Relaxed surfaces of Co4Al3Ge (R-3m)

Miller indices refer to the conventional cell with roughly a = 4.0 Å, c = 19.7 Å. A slab's termination, or an adsorbate's site, needn't be the most stable one. Unless it was free, the lattice is the bulk crystal's, which may come from another functional.

A (11-20) slab (18 Al, 24 Co and 6 Ge atoms), relaxed in r2SCAN:
48
Lattice="6.8955 0 0 -2.1177 6.5622 0 0 0 24.1634" pbc="T T F"
Al 0 0 6.983
Al 4.688 1.63 6.953
Co 0.107 2.476 7.011
Ge 2.389 3.282 6.95
Co 4.672 4.087 7.012
Al 0.09 4.933 6.953
Co 2.337 0.849 7.065
Co 2.441 5.714 7.066
Ge 3.447 0 9.022
Al 1.148 1.635 9.025
Al -1.059 3.281 9.003
Al 3.629 4.928 9.025
Co 5.742 0.809 9.071
Co 3.494 2.451 9.088
Co 1.284 4.111 9.087
Co -0.964 5.753 9.071
Al 0 0 11.071
Co 2.346 0.824 11.074
Al 4.691 1.661 11.073
Co 0.094 2.468 11.065
Ge 2.389 3.281 11.072
Co 4.684 4.094 11.065
Al 0.087 4.901 11.073
Co 2.432 5.738 11.074
Ge 3.448 0 13.091
Co 5.743 0.813 13.099
Al 1.145 1.62 13.09
Co 3.49 2.457 13.09
Al -1.059 3.281 13.092
Co 1.287 4.105 13.09
Al 3.632 4.942 13.09
Co -0.965 5.749 13.099
Co 2.343 0.83 15.076
Al 4.689 1.647 15.139
Co 0.095 2.472 15.093
Ge 2.389 3.281 15.141
Co 4.683 4.091 15.093
Al 0.09 4.915 15.139
Co 2.435 5.732 15.076
Al 0 0 15.16
Co 3.5 2.432 17.098
Co 1.278 4.129 17.098
Ge 3.448 -0.001 17.213
Co 5.729 0.805 17.153
Al 1.149 1.651 17.211
Al -1.059 3.281 17.18
Al 3.629 4.911 17.21
Co -0.953 5.756 17.152

A (11-20) slab with C added as an adsorbate (18 Al, 1 C, 24 Co and 6 Ge atoms), relaxed in r2SCAN with the first 24 atoms held:
49
Lattice="-2.1177 6.5622 0 -6.8955 0 0 0 0 24.1634" pbc="T T F"
Al 0 0 5.733
Al -2.207 1.63 5.703
Ge -4.506 3.282 5.7
Al -6.806 4.933 5.703
Co -4.559 0.849 5.815
Co -6.788 2.476 5.761
Co -2.224 4.087 5.762
Co -4.455 5.714 5.816
Ge -3.448 0 7.772
Co -1.154 0.809 7.821
Al -5.747 1.635 7.775
Co -3.401 2.451 7.838
Al -1.059 3.281 7.753
Co -5.612 4.111 7.837
Al -3.266 4.928 7.775
Co -7.86 5.753 7.821
Al 0 0 9.821
Co -4.549 0.824 9.824
Al -2.204 1.661 9.823
Co -6.802 2.468 9.815
Ge -4.507 3.281 9.822
Co -2.212 4.094 9.815
Al -6.809 4.901 9.823
Co -4.464 5.738 9.824
Ge -3.448 0 11.845
Co -1.154 0.813 11.85
Co -3.415 2.463 11.826
Al -1.059 3.281 11.844
Co -5.599 4.099 11.826
Co -7.859 5.749 11.849
Al -5.755 1.613 11.856
Al -3.258 4.949 11.856
Al -2.242 1.675 13.834
Al -6.772 4.886 13.834
Al 0 -0.001 13.948
Co -4.565 0.804 13.855
Co -6.823 2.446 13.873
Ge -4.507 3.281 13.852
Co -2.191 4.115 13.873
Co -4.449 5.757 13.855
Co -3.432 2.459 15.789
Co -5.583 4.102 15.789
Co -1.363 0.941 15.914
Co -7.651 5.619 15.914
Al -5.721 1.662 15.972
Al -1.059 3.28 15.962
Al -3.293 4.898 15.973
Ge -5.566 6.561 16.046
C -2.118 6.561 16.369

A (11-20) slab with CH3 added as an adsorbate (18 Al, 1 C, 24 Co, 6 Ge and 3 H atoms, net moment 0.1 μB), relaxed in r2SCAN with the first 24 atoms held:
52
Lattice="-2.1177 6.5622 0 -6.8955 0 0 0 0 24.1634" pbc="T T F"
Al 0 0 5.733
Al -2.207 1.63 5.703
Ge -4.506 3.282 5.7
Al -6.806 4.933 5.703
Co -4.559 0.849 5.815
Co -6.788 2.476 5.761
Co -2.224 4.087 5.762
Co -4.455 5.714 5.816
Ge -3.448 0 7.772
Co -1.154 0.809 7.821
Al -5.747 1.635 7.775
Co -3.401 2.451 7.838
Al -1.059 3.281 7.753
Co -5.612 4.111 7.837
Al -3.266 4.928 7.775
Co -7.86 5.753 7.821
Al 0 0 9.821
Co -4.549 0.824 9.824
Al -2.204 1.661 9.823
Co -6.802 2.468 9.815
Ge -4.507 3.281 9.822
Co -2.212 4.094 9.815
Al -6.809 4.901 9.823
Co -4.464 5.738 9.824
Ge -3.443 0 11.844
Co -1.152 0.817 11.847
Al -5.747 1.622 11.839
Co -3.403 2.458 11.84
Al -7.954 3.285 11.846
Co -5.606 4.11 11.838
Al -3.262 4.945 11.842
Co -7.856 5.75 11.849
Co -4.537 0.835 13.835
Co -6.795 2.482 13.848
Al -6.888 0.008 13.888
Al -2.215 1.666 13.887
Ge -4.502 3.285 13.869
Co -2.215 4.105 13.862
Al -6.785 4.911 13.889
Co -4.45 5.733 13.85
Co -1.195 0.824 15.866
Al -5.784 1.582 15.893
Co -3.45 2.467 15.887
Al -7.943 3.283 15.91
Co -5.579 4.059 15.889
Al -3.23 4.975 15.947
Co -7.82 5.734 15.87
Ge -3.444 0.002 15.953
C -4.148 3.798 17.526
H -3.766 2.844 17.928
H -5.199 3.884 17.872
H -3.603 4.58 18.08
